Relaxed crystal structures

BaMg2In2N4 (P63/mmc), relaxed in r2SCAN:
{"group": "P6_3/mmc", "cell": {"a": 3.544, "c": 25.615}, "sites": [["Ba", "2c", "1/3", "2/3", 0.25], ["Mg", "4f", "1/3", "2/3", 0.5364], ["In", "4f", "1/3", "2/3", 0.1305], ["N", "4f", "1/3", "2/3", 0.0491], ["N", "4f", "1/3", "2/3", 0.6717]]}

BaMg2In2N4 (P4/m), relaxed in r2SCAN:
{"group": "P4/m", "cell": {"a": 8.788, "c": 3.568}, "sites": [["Ba", "1a", 0, 0, 0], ["Ba", "1d", 0.5, 0.5, 0.5], ["Mg", "4j", 0.1878, 0.361, 0], ["In", "4k", 0.3264, 0.1294, 0.5], ["N", "4j", 0.4088, 0.2441, 0], ["N", "4k", 0.1038, 0.2644, 0.5]]}

BaMg2In2N4 (I41/a), relaxed in r2SCAN:
{"group": "I4_1/a", "origin": 1, "cell": {"a": 12.456, "c": 7.137}, "sites": [["Ba", "4a", 0, 0, 0], ["Ba", "4b", 0, 0, 0.5], ["In", "16f", 0.2275, 0.9069, 0.2464], ["Mg", "16f", 0.2253, 0.909, 0.7511], ["N", "16f", 0.1793, 0.0841, 0.2454], ["N", "16f", 0.1777, 0.0783, 0.7579]]}

BaMg2In2N4 (P42/m), relaxed in r2SCAN:
{"group": "P4_2/m", "cell": {"a": 8.844, "c": 3.572}, "sites": [["Ba", "2c", 0, 0.5, 0], ["In", "4j", 0.1899, 0.8541, 0], ["Mg", "4j", 0.6247, 0.6694, 0], ["N", "4j", 0.4013, 0.7299, 0], ["N", "4j", 0.2474, 0.0905, 0]]}

BaMg2In2N4 (P3m1), relaxed in r2SCAN:
{"group": "P3m1", "cell": {"a": 3.597, "c": 12.471}, "sites": [["Ba", "1a", 0, 0, 0], ["N", "1b", "1/3", "2/3", 0.1661], ["In", "1c", "2/3", "1/3", 0.2344], ["N", "1c", "2/3", "1/3", 0.4063], ["In", "1b", "1/3", "2/3", 0.4618], ["N", "1b", "1/3", "2/3", 0.6333], ["Mg", "1c", "2/3", "1/3", 0.6501], ["Mg", "1b", "1/3", "2/3", 0.7991], ["N", "1c", "2/3", "1/3", 0.8541]]}

BaMg2In2N4 (C2/m), relaxed in r2SCAN:
{"group": "C2/m", "cell": {"a": 6.263, "b": 10.834, "c": 12.302, "beta": 90.22}, "sites": [["Ba", "2a", 0, 0, 0], ["Ba", "4g", 0, 0.3371, 0], ["Mg", "4i", 0.3295, 0, 0.2269], ["Mg", "8j", 0.167, 0.1666, 0.4204], ["In", "4i", 0.3335, 0, 0.5855], ["In", "8j", 0.1617, 0.1694, 0.7773], ["N", "4i", 0.325, 0, 0.3955], ["N", "4i", 0.3362, 0, 0.8412], ["N", "8j", 0.1618, 0.1711, 0.6026], ["N", "8j", 0.1708, 0.1641, 0.1525]]}

BaMg2In2N4 (P42/n), relaxed in r2SCAN:
{"group": "P4_2/n", "origin": 1, "cell": {"a": 8.813, "c": 7.137}, "sites": [["Ba", "4e", 0, 0.5, 0.8766], ["In", "8g", 0.1789, 0.8675, 0.8722], ["Mg", "8g", 0.1844, 0.8639, 0.3771], ["N", "8g", 0.4068, 0.7421, 0.8801], ["N", "8g", 0.3983, 0.7386, 0.3697]]}

BaMg2In2N4 (I41/a), relaxed in r2SCAN:
{"group": "I4_1/a", "origin": 1, "cell": {"a": 12.438, "c": 14.285}, "sites": [["Ba", "16f", 0.2501, 0.2533, 0.938], ["In", "16f", 0.0218, 0.842, 0.9356], ["In", "16f", 0.0213, 0.8469, 0.6878], ["Mg", "16f", 0.0253, 0.838, 0.187], ["Mg", "16f", 0.0257, 0.8419, 0.4392], ["N", "16f", 0.062, 0.666, 0.9375], ["N", "16f", 0.0728, 0.6694, 0.6903], ["N", "16f", 0.0703, 0.6691, 0.1848], ["N", "16f", 0.0788, 0.67, 0.4373]]}

SrMg2In2N4 (P-3m1), relaxed in r2SCAN:
{"group": "P-3m1", "cell": {"a": 3.562, "c": 12.03}, "sites": [["Sr", "1b", 0, 0, 0.5], ["Mg", "2d", "2/3", "1/3", 0.0772], ["In", "2d", "1/3", "2/3", 0.2775], ["N", "2d", "1/3", "2/3", 0.1043], ["N", "2d", "2/3", "1/3", 0.3607]]}

SrMg2In2N4 (P4/m), relaxed in r2SCAN:
{"group": "P4/m", "cell": {"a": 8.718, "c": 3.495}, "sites": [["Sr", "1a", 0, 0, 0], ["Sr", "1d", 0.5, 0.5, 0.5], ["Mg", "4j", 0.1889, 0.3588, 0], ["In", "4k", 0.3274, 0.1297, 0.5], ["N", "4j", 0.4128, 0.2501, 0], ["N", "4k", 0.1009, 0.2564, 0.5]]}

BaMg2In2N4 (C2/m), relaxed in r2SCAN:
{"group": "C2/m", "cell": {"a": 12.436, "b": 3.572, "c": 12.401, "beta": 90.17}, "sites": [["Ba", "4i", 0.2518, 0, 0.2443], ["Mg", "4i", 0.3354, 0, 0.9776], ["Mg", "4i", 0.4719, 0, 0.6653], ["In", "4i", 0.0195, 0, 0.8508], ["In", "4i", 0.1495, 0, 0.5237], ["N", "4i", 0.0603, 0, 0.6685], ["N", "4i", 0.1688, 0, 0.932], ["N", "4i", 0.3293, 0, 0.5756], ["N", "4i", 0.4205, 0, 0.8327]]}

BaMg2Sc2N4 (P4/m), relaxed in r2SCAN:
{"group": "P4/m", "cell": {"a": 8.631, "c": 3.596}, "sites": [["Ba", "1a", 0, 0, 0], ["Ba", "1d", 0.5, 0.5, 0.5], ["Mg", "4j", 0.1815, 0.3644, 0], ["Sc", "4k", 0.3176, 0.1365, 0.5], ["N", "4j", 0.401, 0.2331, 0], ["N", "4k", 0.1019, 0.2588, 0.5]]}

BaMg2Sc2N4 (C2/m), relaxed in r2SCAN:
{"group": "C2/m", "cell": {"a": 11.82, "b": 3.682, "c": 8.187, "beta": 132.59}, "sites": [["Ba", "2a", 0, 0, 0], ["Mg", "4i", 0.1928, 0, 0.8328], ["Sc", "4i", 0.3651, 0, 0.5239], ["N", "4i", 0.2513, 0, 0.6443], ["N", "4i", 0.4001, 0, 0.191]]}
